Relaxed structures: amorphous SiO2/HfO2 with an oxide layer of 75% W and 25% Te

Each slab has the added oxide between SiO2 below and HfO2 above. Learned potentials melted, quenched and relaxed it. DFT then relaxed only its middle, for up to 12 steps.

A slab (Hf24O118Si24Te2W6), relaxed in r2SCAN:
174
Lattice="10.5 0 0 0 10.5 0 0 0 31" pbc="T T F"
O 0.84 8.941 5.426
O 9.098 7.178 5.668
O 5.346 7.885 5.745
O 3.725 9.862 5.689
O 8.989 4.465 5.931
O 6.382 10.398 5.88
O 1.665 0.791 5.993
O 8.192 1.866 6.085
O 4.191 5.452 6.121
O 6.791 5.821 6.146
Si 2.143 9.735 6.13
O 2.261 3.598 6.157
Si 9.937 8.491 6.205
Si 5.168 9.394 6.313
O 8.937 9.77 6.295
Si 8.383 5.905 6.415
Si 5.375 6.476 6.543
Si 7.77 0.373 6.594
Si 1.586 2.216 6.755
Si 9.028 3.075 6.782
Si 2.922 4.879 6.949
O 0.037 2.566 6.961
O 1.899 6.135 7.188
O 2.336 8.826 7.491
O 10.449 7.977 7.659
O 5.347 9.317 7.941
O 8.534 5.994 8.04
Si 1.474 7.513 7.968
O 2.355 1.893 8.141
O 5.153 6.781 8.141
O 7.542 0.557 8.189
O 8.458 3.424 8.28
O 3.437 4.273 8.38
Si 5.214 8.133 9.056
Si 2.932 2.97 9.195
Si 8.52 4.809 9.15
O 1.713 7.3 9.537
O 6.735 8.722 9.644
Si 7.163 10.324 9.654
Te 10.233 0.309 9.786
O 10.014 4.718 9.801
O 4.174 2.267 9.857
O 1.805 3.452 10.233
O 7.439 4.863 10.322
O 6.064 0.719 10.425
O 10.365 8.943 10.449
O 9.992 2.13 10.525
O 4.575 7.884 10.527
O 8.497 0.043 10.554
O 1.497 0.51 10.559
Si 0.258 3.548 10.674
Si 1.03 7.918 10.889
Si 4.757 1.401 11.062
O 3.838 0.178 11.585
O 0.522 6.693 11.78
O 2.129 8.727 11.757
Si 2.278 10.334 11.812
Si 7.335 5.167 11.926
Si 5.42 7.727 11.949
O 6.248 6.355 11.973
O 0.189 4.097 12.195
O 4.841 2.476 12.274
O 6.31 9.005 12.452
O 8.693 5.764 12.552
O 6.973 3.813 12.732
Si 10.289 5.582 12.683
O 4.311 7.453 13.144
O 1.706 0.44 13.167
O 6.603 1.103 13.365
Si 6.021 2.648 13.367
Si 6.448 10.031 13.728
O 9.693 0.653 14.008
O 0.306 5.823 14.214
O 1.444 2.919 14.304
O 0.269 8.51 14.306
W 0.938 1.334 14.643
O 5.057 9.672 14.595
O 7.667 9.748 14.72
O 5.65 3.065 14.871
Te 4.537 7.894 14.974
O 2.738 8.336 15.044
W 1.115 7.265 15.106
W 8.723 0.619 15.645
O 1.988 0.508 15.836
O 2.517 5.783 15.756
O 10.089 1.844 16.011
O 7.31 1.634 16.273
Si 5.81 2.446 16.411
O 7.687 5.575 16.359
O 4.71 1.321 16.655
O 2.619 2.947 16.714
O 0.618 7.443 16.774
O 9.32 9.944 16.772
W 2.271 4.598 17.145
Hf 2.962 1.001 17.636
O 5.775 3.577 17.555
O 0.616 4.529 17.771
O 6.011 7.362 17.788
W 7.57 6.335 17.885
O 8.79 7.61 17.89
O 0.926 0.254 18.3
Hf 0.048 8.863 18.261
O 3.489 4.906 18.391
O 3.919 10.066 18.507
O 8.64 5.312 19.164
O 3.706 2.146 19.302
O 9.009 2.419 19.52
Hf 5.129 3.807 19.519
O 6.261 5.679 19.527
O 1.483 8.559 19.521
O 9.324 9.607 19.599
O 6.212 2.09 19.732
O 1.067 2.537 19.709
O 6.512 9.331 19.683
Hf 10.208 4.112 19.82
Hf 5.327 7.645 19.794
Hf 10.267 0.901 19.923
O 1.099 5.755 19.869
Hf 5.022 0.365 20.053
O 3.655 6.523 20.436
O 4.201 8.945 20.781
O 3.526 4.12 21.032
Hf 2.483 2.37 21.12
Hf 2.328 9.306 21.146
Hf 7.915 9.289 21.144
Hf 7.649 2.303 21.166
W 2.258 5.748 21.201
Hf 7.702 5.757 21.157
O 8.748 7.443 21.163
O 3.524 0.672 21.374
O 8.862 0.651 21.445
O 8.921 4.098 21.418
O 1.053 0.497 21.492
O 6.292 3.976 21.501
O 6.253 7.372 21.568
O 6.36 0.479 21.683
O 1.113 4.098 21.675
O 1.532 7.418 21.769
O 2.25 2.241 23.286
O 7.499 2.252 23.277
O 2.252 5.747 23.284
O 7.502 5.738 23.277
O 2.248 9.243 23.285
O 7.496 9.24 23.276
O 4.972 2.245 23.472
O 10.224 2.245 23.471
O 4.975 5.744 23.47
O 10.227 5.746 23.476
O 4.971 9.245 23.473
O 10.222 9.245 23.471
Hf 0.842 0.495 23.767
Hf 6.088 0.495 23.76
Hf 0.844 3.995 23.768
Hf 6.095 3.995 23.763
Hf 0.843 7.496 23.769
Hf 6.091 7.495 23.759
Hf 3.51 2.243 24.867
Hf 8.757 2.244 24.861
Hf 3.512 5.743 24.865
Hf 8.756 5.742 24.863
Hf 3.506 9.243 24.868
Hf 8.755 9.243 24.86
O 2.215 0.493 25.239
O 7.465 0.496 25.225
O 2.221 3.996 25.238
O 7.468 3.997 25.238
O 2.218 7.496 25.241
O 7.466 7.492 25.229
O 4.658 0.494 25.292
O 9.905 0.494 25.289
O 4.662 3.994 25.29
O 9.909 3.993 25.291
O 4.66 7.493 25.289
O 9.907 7.496 25.293

A slab (Hf24O118Si24Te2W6), relaxed in r2SCAN:
174
Lattice="10.5 0 0 0 10.5 0 0 0 31" pbc="T T F"
O 9.739 0.756 5.391
O 1.187 9.284 5.52
O 9.006 8.667 5.718
O 8.738 3.546 5.817
O 8.251 6.157 5.802
Si 10.173 9.781 5.977
O 3.973 8.956 6.12
O 6.047 0.08 6.236
O 2.245 6.961 6.177
Si 9.345 2.083 6.301
O 5.645 2.652 6.327
O 3.972 4.904 6.327
O 6.487 8.022 6.389
Si 2.411 8.58 6.392
Si 8.047 7.609 6.516
Si 8.325 4.835 6.739
O 3.032 2.526 6.845
Si 5.438 9.182 6.795
Si 6.451 1.424 7.039
O 0.265 2.458 6.967
Si 4.377 3.445 6.959
Si 2.793 5.747 7.106
O 8.058 1.578 7.162
Si 1.647 2.975 7.6
O 1.712 4.614 7.577
O 6.914 4.845 7.586
O 10.213 9.863 7.598
O 9.506 5.06 7.852
O 2.159 9.079 7.928
O 8.411 7.379 8.124
O 3.34 6.514 8.418
O 5.422 9.258 8.438
O 4.755 3.789 8.519
O 0.404 7.352 8.521
Si 0.667 8.96 8.542
O 5.941 1.275 8.572
Si 9.608 6.411 8.75
O 1.731 2.239 9.029
Si 6.05 4.673 8.967
Si 6.043 10.431 9.496
O 5.385 6.089 9.605
O 0.684 9.957 9.802
Si 3.866 6.64 9.892
Si 1.434 0.913 10.08
O 9.376 5.931 10.239
O 7.443 0.088 10.403
O 6.825 4.35 10.365
O 3.613 8.163 10.383
O 5.062 10.305 10.723
O 2.841 5.752 10.797
O 2.682 0.268 10.922
O 0.405 1.662 11
Si 3.744 9.562 11.187
Si 9.519 5.305 11.728
Si 6.515 5.141 11.831
Si 7.522 0.57 12.002
O 9.793 3.742 11.951
Si 2.005 5.697 12.186
O 0.414 6.035 12.193
O 5.568 6.539 12.151
O 6.253 1.529 12.328
Si 10.225 2.228 12.313
O 8.014 5.534 12.342
O 8.874 1.347 12.472
O 5.624 4.053 12.607
O 2.215 4.215 12.708
O 4.027 9.066 12.735
O 7.479 9.764 12.99
O 3.745 2.209 13.161
Si 5.359 2.562 13.19
O 2.758 6.734 13.191
O 0.924 2.143 13.439
Si 2.346 2.91 13.614
Te 4.493 7.38 13.562
O 8.479 7.54 14.237
O 0.472 7.818 14.382
O 5.829 2.612 14.713
W 7.629 9.117 14.772
O 2.511 3.429 15.192
O 6.088 8.475 15.192
O 4.624 5.385 15.293
O 7.286 0.401 15.494
O 0.779 10.467 15.541
O 9.649 3.132 15.602
W 9.925 7.26 15.586
O 4.578 0.453 15.748
O 0.377 5.625 15.792
W 5.897 1.402 16.229
O 8.847 8.907 16.162
W 3.738 4.309 16.335
O 8.313 5.952 16.296
Te 0.278 3.907 16.729
O 7.244 3.253 16.773
O 4.654 2.961 17.021
O 0.432 8.043 17.037
W 0.706 9.92 17.149
W 7.639 4.77 17.505
O 2.895 5.174 17.626
O 2.314 10.469 17.801
O 9.905 0.367 17.913
O 6.081 5.573 17.88
O 6.038 0.915 17.972
O 9.563 4.679 18.09
O 7.594 4.199 19.469
O 8.041 1.546 19.73
O 8.011 6.663 19.713
O 0.974 6.777 19.673
O 4.397 6.937 19.67
O 0.868 9.461 19.695
O 7.975 9.504 19.712
O 0.914 1.506 19.76
O 1.045 4.302 19.788
O 4.429 4.377 19.787
O 4.457 9.896 19.79
Hf 2.53 0.205 19.857
Hf 6.396 0.28 19.879
Hf 9.686 0.4 20.05
Hf 2.726 5.663 19.996
Hf 6.083 5.721 20.01
Hf 9.828 5.652 20.026
O 2.963 1.87 21.002
O 6.023 1.878 21.102
Hf 1.007 2.93 21.197
Hf 7.923 2.984 21.156
Hf 7.974 8.171 21.227
Hf 4.45 8.334 21.193
Hf 4.47 3.136 21.314
Hf 0.95 8.174 21.252
O 6.172 7.16 21.448
O 9.699 1.905 21.509
O 2.718 7.101 21.483
O 9.734 7.084 21.514
O 9.582 4.387 21.577
O 2.623 9.633 21.639
O 2.701 4.388 21.719
O 6.249 4.413 21.694
O 6.244 9.642 21.67
O 9.695 9.623 21.693
O 0.924 3.239 23.348
O 0.939 8.49 23.346
O 4.459 8.491 23.344
O 7.949 8.488 23.349
O 4.449 3.24 23.351
O 7.937 3.237 23.354
O 0.94 0.517 23.539
O 4.445 0.519 23.537
O 7.943 0.519 23.546
O 0.941 5.765 23.546
O 4.447 5.766 23.547
O 7.943 5.768 23.552
Hf 2.692 4.659 23.831
Hf 6.195 4.653 23.84
Hf 9.689 4.652 23.837
Hf 2.693 9.908 23.824
Hf 6.195 9.904 23.827
Hf 9.691 9.903 23.83
Hf 0.936 1.99 24.931
Hf 4.441 1.989 24.932
Hf 7.939 1.99 24.939
Hf 0.945 7.242 24.932
Hf 4.45 7.244 24.931
Hf 7.947 7.244 24.938
O 2.69 0.849 25.349
O 2.684 3.289 25.298
O 6.189 3.287 25.316
O 9.683 3.287 25.315
O 2.7 8.542 25.295
O 6.2 8.54 25.307
O 9.696 8.539 25.309
O 6.187 0.844 25.355
O 9.692 0.844 25.357
O 2.696 6.102 25.355
O 6.194 6.098 25.363
O 9.698 6.097 25.361

A slab (Hf24O118Si24Te2W6), relaxed in r2SCAN:
174
Lattice="10.5 0 0 0 10.5 0 0 0 30" pbc="T T F"
O 0.157 7.94 5.049
O 8.508 2.124 5.082
O 2.84 7.321 5.132
O 8 7.351 5.093
O 0.565 1.267 5.236
O 2.162 9.77 5.246
O 5.884 2.443 5.321
O 5.411 6.386 5.297
O 7.429 4.682 5.45
O 9.048 9.944 5.447
O 3.276 1.653 5.453
Si 1.643 8.293 5.629
Si 9.534 1 5.715
Si 9.2 8.319 5.699
Si 7.337 3.072 5.755
Si 6.974 6.236 5.768
Si 1.981 0.748 5.862
Si 3.934 6.487 5.991
O 3.195 5.057 6.216
Si 4.66 1.943 6.271
O 4.979 0.571 7.087
O 1.437 8.235 7.226
O 9.583 1.3 7.318
O 9.196 7.953 7.301
O 7.467 2.858 7.363
O 4.41 3.12 7.36
O 7.012 6.582 7.37
O 4.149 7.168 7.433
O 1.915 0.639 7.507
Si 3.121 4.091 7.504
O 1.792 3.168 7.636
O 7.395 0.229 7.933
Si 8.22 1.629 8.121
Si 5.835 0.018 8.34
Si 8.152 7.243 8.33
Si 1.863 1.843 8.599
O 5.493 8.999 8.743
Si 1.523 8.086 8.819
O 3.112 4.811 8.92
Si 4.412 7.782 8.896
O 8.921 5.95 9.029
O 1.315 6.541 9.146
O 3.011 8.482 9.366
O 0.511 1.734 9.47
O 5.621 1.121 9.577
O 8.362 2.195 9.577
O 8.132 8.304 9.591
O 0.335 8.784 9.643
O 2.977 1.912 9.758
Si 1.9 5.282 9.918
O 4.943 6.579 9.862
O 0.519 4.439 10.097
Si 9.593 5.256 10.34
Si 9.411 8.955 10.411
O 9.381 0.049 10.533
O 5.01 3.764 10.513
Si 5.43 2.186 10.808
Si 0.03 1.125 10.886
Si 4.528 5.32 10.869
O 8.449 4.319 10.994
Si 8.305 2.729 11.085
O 2.899 5.484 11.184
Si 2.739 1.711 11.377
O 10.033 6.309 11.478
O 1.469 0.693 11.59
O 6.848 2.265 11.646
O 4.298 1.491 11.81
O 9.653 2.155 11.808
O 9.316 8.59 11.991
O 2.259 3.056 12.151
O 5.255 5.678 12.265
O 7.75 6.515 12.728
Si 9.248 7.112 12.655
O 5.127 8.471 12.698
W 6.013 7.066 13.289
O 0.396 4.737 13.575
W 1.918 3.782 13.844
Te 6.45 10.202 13.976
O 9.936 7.015 14.122
O 7.232 8.542 14.085
O 3.286 4.765 14.211
O 2.056 2.233 14.784
O 5.495 6.649 14.882
O 7.642 0.473 15.186
O 2.198 9.406 15.319
O 5.055 9.972 15.278
W 10.204 5.604 15.366
O 8.72 4.791 15.486
O 1.104 4.333 15.859
O 9.757 9.37 15.979
W 3.506 9.852 16.341
Te 4.873 4.786 16.685
Hf 1.725 2.65 16.803
W 8.402 10.021 16.762
O 10.34 6.454 16.918
O 7.307 8.718 16.973
O 3.127 0.984 17.119
O 3.614 3.519 17.144
O 3.736 6.189 17.053
O 0.056 1.752 17.213
O 7.133 1.08 17.574
O 3.543 8.708 17.675
O 5.74 4.981 18.431
O 9.125 10.233 18.555
O 1.605 5.362 18.82
O 1.782 2.647 18.934
O 8.654 5.189 18.888
Hf 3.185 6.784 18.908
O 5.16 0.074 19.04
O 5.248 2.479 19.037
O 8.665 7.692 19.037
O 1.469 7.875 18.968
O 1.677 0.154 19.07
Hf 10.377 6.479 19.128
Hf 10.458 1.295 19.181
O 5.224 7.503 19.153
W 6.747 1.372 19.27
O 8.503 2.267 19.261
Hf 7.02 6.522 19.294
Hf 3.413 1.211 19.373
O 3.569 5.186 20.314
Hf 1.717 4.069 20.409
Hf 5.117 9.058 20.448
Hf 8.78 9.143 20.431
O 7.105 10.466 20.441
Hf 8.708 3.936 20.464
Hf 5.189 4.022 20.45
Hf 1.61 9.222 20.491
O 10.431 5.124 20.689
O 10.492 2.642 20.831
O 6.882 5.167 20.766
O 3.358 7.87 20.833
O 3.429 10.34 20.813
O 10.353 10.38 20.76
O 3.452 2.648 20.906
O 6.825 2.612 20.923
O 10.401 7.819 20.917
O 6.955 7.928 20.924
O 1.674 3.767 22.578
O 5.172 3.774 22.575
O 8.673 3.768 22.573
O 1.675 9.015 22.577
O 5.173 9.023 22.573
O 8.67 9.019 22.574
O 1.672 1.238 22.769
O 5.172 1.246 22.767
O 8.673 1.241 22.769
O 1.672 6.488 22.771
O 5.172 6.496 22.774
O 8.673 6.491 22.764
Hf 3.422 2.359 23.059
Hf 6.923 2.359 23.056
Hf 10.424 2.355 23.059
Hf 3.421 7.607 23.061
Hf 6.923 7.609 23.057
Hf 10.423 7.604 23.056
Hf 1.672 5.019 24.162
Hf 5.172 5.022 24.162
Hf 8.672 5.021 24.156
Hf 1.672 10.269 24.161
Hf 5.172 10.273 24.157
Hf 8.671 10.27 24.159
O 3.423 3.726 24.534
O 6.923 3.727 24.53
O 10.422 3.725 24.53
O 3.423 8.976 24.534
O 6.922 8.977 24.532
O 10.421 8.975 24.528
O 3.421 0.918 24.585
O 6.921 0.92 24.582
O 10.422 0.916 24.588
O 3.42 6.168 24.589
O 6.925 6.169 24.584
O 10.419 6.167 24.585

A slab (Hf24O118Si24Te2W6), relaxed in r2SCAN:
174
Lattice="10.5 0 0 0 10.5 0 0 0 31" pbc="T T F"
O 2.934 7.616 5.206
O 2.021 5.082 5.36
O 2.283 10.496 5.574
O 10.009 3.853 5.725
O 4.697 5.555 5.764
Si 3.159 6.142 5.89
O 1.854 2.555 5.98
O 7.084 4.106 5.981
Si 2.674 8.983 6.088
Si 1.091 3.98 6.158
O 6.705 0.15 6.339
O 4.266 1.364 6.546
O 9.384 10.019 6.535
Si 2.622 1.268 6.558
Si 8.585 3.684 6.571
Si 6.032 5.204 6.654
O 4.204 9.258 6.665
Si 5.177 0.056 6.945
O 8.49 2.088 6.915
O 6.965 6.523 6.908
O 1.292 8.655 6.92
Si 8.154 0.487 7.066
O 9.471 7.399 7.138
Si 10.236 8.835 7.331
O 2.877 6.383 7.477
O 1.141 4.42 7.724
O 8.774 4.814 7.752
Si 8.352 6.4 7.77
O 2.164 1.002 8.118
O 5.543 4.683 8.128
Si 2.068 5.465 8.541
O 5.476 10.496 8.508
O 8.065 0.122 8.644
O 10.206 9.215 8.911
O 7.981 6.904 9.261
O 4.111 2.27 9.364
Si 6.697 0.365 9.506
O 3.192 4.776 9.453
Si 4.793 4.995 9.53
O 1.045 6.265 9.492
Si 2.843 1.293 9.573
O 6.695 1.967 9.813
O 5.027 6.497 10.061
O 1.676 2.106 10.374
O 3.336 10.492 10.428
Si 5.293 2.445 10.481
Si 10.246 9.326 10.515
O 5.372 4.044 10.722
Si 8.266 7.301 10.796
O 6.239 10.094 10.847
Si 0.575 6.654 10.975
O 8.769 8.83 10.983
O 0.808 8.249 11.132
O 0.058 0.247 11.195
O 9.5 6.34 11.263
Si 5.346 7.198 11.472
Si 4.641 10.259 11.486
Si 0.858 1.579 11.648
O 4.557 8.546 11.571
O 4.932 1.499 11.717
O 6.949 7.128 11.707
O 1.389 5.799 12.077
O 10.288 2.684 12.177
O 1.942 1.391 12.842
O 4.803 6.232 12.771
O 4.084 10.263 13.111
O 5.079 3.481 13.697
Si 1.163 5.573 13.652
Si 2.768 0.39 13.761
Te 9.506 3.007 13.927
W 4.335 4.983 13.999
O 2.529 4.704 14.054
O 10.361 4.752 14.098
O 1.669 9.76 14.212
O 1.193 6.998 14.389
O 0.028 2.035 15.009
O 3.388 1.077 15.159
Te 5.272 1.01 15.442
O 3.424 8.228 15.508
W 1.736 8.444 15.5
O 4.769 5.352 15.687
O 9.907 8.602 15.738
O 8 0.139 15.97
O 8.102 3.757 16.291
O 5.265 2.548 16.468
W 8.712 9.304 16.806
O 1.487 9.583 16.932
O 1.635 6.894 16.962
O 5.201 10.367 16.967
O 7.469 7.997 17.099
O 2.613 3.581 17.54
Hf 4.666 4.172 17.479
O 10.259 3.566 17.845
W 8.401 4.225 17.925
O 6.524 5.012 18.066
O 8.821 5.926 18.308
O 9.701 9.688 18.342
O 3.856 5.765 18.537
Si 5.758 10.048 18.464
O 1.456 1.43 18.71
W 1.315 3.224 18.724
W 2.035 6.804 18.68
Hf 6.935 6.931 18.745
O 2.956 8.553 18.726
O 7.327 10.274 18.725
O 5.496 8.467 18.869
Hf 1.261 9.826 18.917
O 1.341 5.196 19.227
O 4.827 3.319 19.264
O 8.097 3.123 19.378
O 0.705 7.787 19.438
O 4.821 0.334 19.562
O 2.661 3.334 20.335
O 7.993 7.742 20.257
Hf 8.546 9.755 20.349
O 0.165 3.17 20.447
Hf 4.311 5.053 20.517
O 3.002 6.859 20.547
Hf 4.072 8.794 20.527
O 5.835 6.388 20.568
O 10.433 10.434 20.573
O 2.581 10.184 20.682
Hf 4.292 1.921 20.759
Hf 8.86 2.653 21.205
O 7.851 0.91 21.274
O 5.912 9.193 21.477
O 5.362 3.596 21.594
Hf 1.492 3.511 22.052
Hf 6.862 7.483 22.075
Hf 1.704 6.84 22.172
O 0.874 8.541 22.165
Hf 1.185 10.491 22.201
O 2.671 1.757 22.312
O 8.324 4.211 22.345
O 3.112 5.016 22.258
O 5.141 1.191 22.409
O 3.667 8.195 22.446
O 8.249 9.1 22.427
O 10.41 1.81 22.546
O 0.443 5.215 22.537
Hf 6.646 10.462 23.134
Hf 6.517 3.799 23.275
O 5.727 5.745 23.299
O 7.527 2.017 23.602
O 8.127 6.834 23.635
O 6.087 8.384 23.91
O 2.56 10.193 23.909
O 2.195 3.549 24.034
O 2.414 6.809 24.049
O 0.071 10.168 24.032
Hf 3.771 1.557 24.171
Hf 9.377 1.414 24.323
O 4.82 3.375 24.323
Hf 3.714 5.169 24.348
Hf 9.41 5.237 24.288
O 10.457 7.027 24.286
Hf 4.003 8.593 24.357
O 10.066 3.332 24.527
O 4.998 0.017 24.595
Hf 9.073 8.536 24.694
O 8.07 10.33 24.691
O 7.501 4.749 25.068
Hf 6.628 6.613 25.147
O 4.632 6.76 25.409
Hf 1.378 10.266 25.621
Hf 1.202 3.381 25.728
Hf 1.317 6.919 25.747
O 2.591 1.598 25.834
O 0.086 1.416 26.015
O 2.671 8.645 25.987
O 2.583 5.024 26.056
O 0.107 5.207 26.068
O 7.903 7.74 26.099
O 0.144 8.677 26.172

A slab (Hf24O118Si24Te2W6), relaxed in r2SCAN:
174
Lattice="10.5 0 0 0 10.5 0 0 0 31" pbc="T T F"
O 0.076 7.246 5.314
O 2.615 6.814 5.49
O 7.717 6.801 5.843
O 3.907 4.44 5.894
O 5.443 2.107 5.981
O 6.523 4.466 6.031
O 1.752 9.341 5.956
O 3.986 0.092 6.14
O 5.176 6.732 6.132
Si 1.427 7.761 6.065
Si 9.23 7.217 6.243
Si 3.738 6.014 6.322
O 6.92 10.473 6.326
O 9.103 8.836 6.429
Si 5.208 3.607 6.457
Si 6.545 5.991 6.599
Si 5.449 0.635 6.66
Si 2.524 10.424 6.887
O 1.488 1.186 7.113
Si 8.323 10.082 7.096
O 9.348 0.839 7.298
O 10.342 3.313 7.327
O 9.539 5.99 7.287
O 1.266 7.563 7.682
Si 0.108 1.765 7.808
O 3.376 6.123 7.907
O 5.057 3.62 8.074
Si 10.142 4.735 8.108
O 6.45 5.825 8.25
O 5.37 0.556 8.279
O 2.964 9.984 8.406
O 7.96 9.428 8.523
O 1.083 5.178 8.718
Si 2.001 6.512 8.678
Si 5.653 4.68 9.137
Si 4.172 0.146 9.285
O 0.085 1.645 9.415
O 9.244 4.702 9.459
O 9.097 7.216 9.824
Si 8.102 8.479 9.844
O 4.434 5.241 10.065
O 2.163 7.2 10.114
O 6.612 3.938 10.213
O 6.651 7.823 10.152
O 4.714 9.421 10.165
O 3.942 1.355 10.355
Si 9.316 5.783 10.718
Si 0.388 1.278 10.938
Si 5.502 8.411 11.108
O 0.968 10.248 11.078
O 8.46 9.436 11.15
O 1.608 2.217 11.465
Si 4.241 5.721 11.6
O 0.118 6.392 11.582
Si 1.652 6.859 11.623
O 9.836 4.198 11.728
Si 6.841 4.479 11.716
O 7.909 5.707 11.658
O 4.544 7.288 11.701
Si 4.232 1.118 11.953
O 9.741 1.655 12.061
O 2.69 5.662 12.117
O 5.822 1.257 12.211
O 3.516 10.172 12.258
O 5.415 4.89 12.403
O 6.225 9.004 12.436
Si 1.92 9.811 12.351
O 1.754 8.215 12.548
O 7.503 3.268 12.632
Si 7.798 9.292 12.626
Si 1.921 1.978 13.043
O 3.537 2.158 13.049
W 9.676 3.248 13.191
O 7.878 0.148 13.536
O 1.506 0.448 13.478
O 8.56 8.109 13.463
Te 6.871 1.726 13.828
O 0.907 2.971 13.842
O 9.42 4.914 14.14
O 8.64 2.334 14.493
W 8.729 6.605 14.598
O 7.162 6.259 15.165
O 2.194 4.584 15.579
O 0.502 9.988 15.805
O 9.628 7.113 15.971
O 5.044 0.263 16.414
O 4.229 2.907 16.561
O 1.48 2.055 16.817
W 2.556 3.532 16.86
W 0.54 0.372 17.244
O 9.521 1.44 17.332
O 6.586 2.593 17.454
W 5.107 1.453 17.632
O 1.971 10.166 18.188
Hf 8.362 2.674 18.336
O 2.542 4.53 18.338
O 9.468 4.259 18.38
O 9.941 9.642 18.352
Te 0.65 7.904 18.549
O 3.673 1.377 18.73
O 6.166 0.468 18.955
O 9.764 7.053 19.428
O 1.743 6.836 19.903
O 8.515 1.464 19.959
O 4.604 9.048 20.033
O 7.598 3.781 20.063
O 0.926 9.084 20.146
O 0.865 1.198 20.189
O 4.441 3.764 20.195
Hf 9.409 5.067 20.196
O 4.47 6.287 20.245
Hf 2.62 0.007 20.282
O 7.782 9.375 20.346
O 0.829 4.263 20.411
Hf 2.727 5.027 20.364
O 7.646 6.288 20.384
Hf 9.691 10.352 20.48
W 6.015 10.117 20.607
Hf 6.045 5.016 20.728
O 4.483 0.755 20.931
Hf 7.928 2.444 21.725
Hf 0.823 2.61 21.731
Hf 0.969 7.664 21.736
Hf 4.31 7.658 21.704
Hf 8 7.719 21.736
Hf 4.267 2.548 21.822
O 2.695 8.936 21.788
O 9.486 3.66 21.866
O 9.713 8.88 21.921
O 6.578 0.801 22.024
O 2.626 3.67 21.976
O 6.09 8.739 21.992
O 2.478 1.173 22.12
O 6.117 3.476 22.117
O 9.738 6.363 22.093
O 9.649 1.088 22.2
O 2.627 6.326 22.191
O 6.03 6.257 22.293
O 7.898 7.445 23.841
O 0.905 7.451 23.843
O 4.388 7.452 23.844
O 0.901 2.204 23.862
O 4.392 2.203 23.862
O 7.898 2.199 23.86
O 7.899 4.917 24.046
O 0.903 10.175 24.045
O 4.398 10.176 24.045
O 7.9 10.172 24.038
O 0.9 4.921 24.055
O 4.4 4.922 24.055
Hf 2.65 0.795 24.343
Hf 6.15 0.789 24.337
Hf 9.651 0.789 24.338
Hf 2.649 6.039 24.334
Hf 6.15 6.033 24.329
Hf 9.65 6.032 24.329
Hf 7.9 3.45 25.445
Hf 0.9 3.452 25.449
Hf 4.399 3.453 25.449
Hf 0.902 8.699 25.43
Hf 4.398 8.7 25.43
Hf 7.9 8.698 25.425
O 2.649 2.156 25.825
O 6.15 2.154 25.815
O 9.649 2.152 25.817
O 2.648 7.406 25.808
O 6.148 7.405 25.795
O 9.651 7.402 25.797
O 2.65 4.601 25.868
O 6.153 4.598 25.867
O 9.646 4.597 25.867
O 2.65 9.849 25.861
O 6.152 9.845 25.857
O 9.649 9.842 25.855
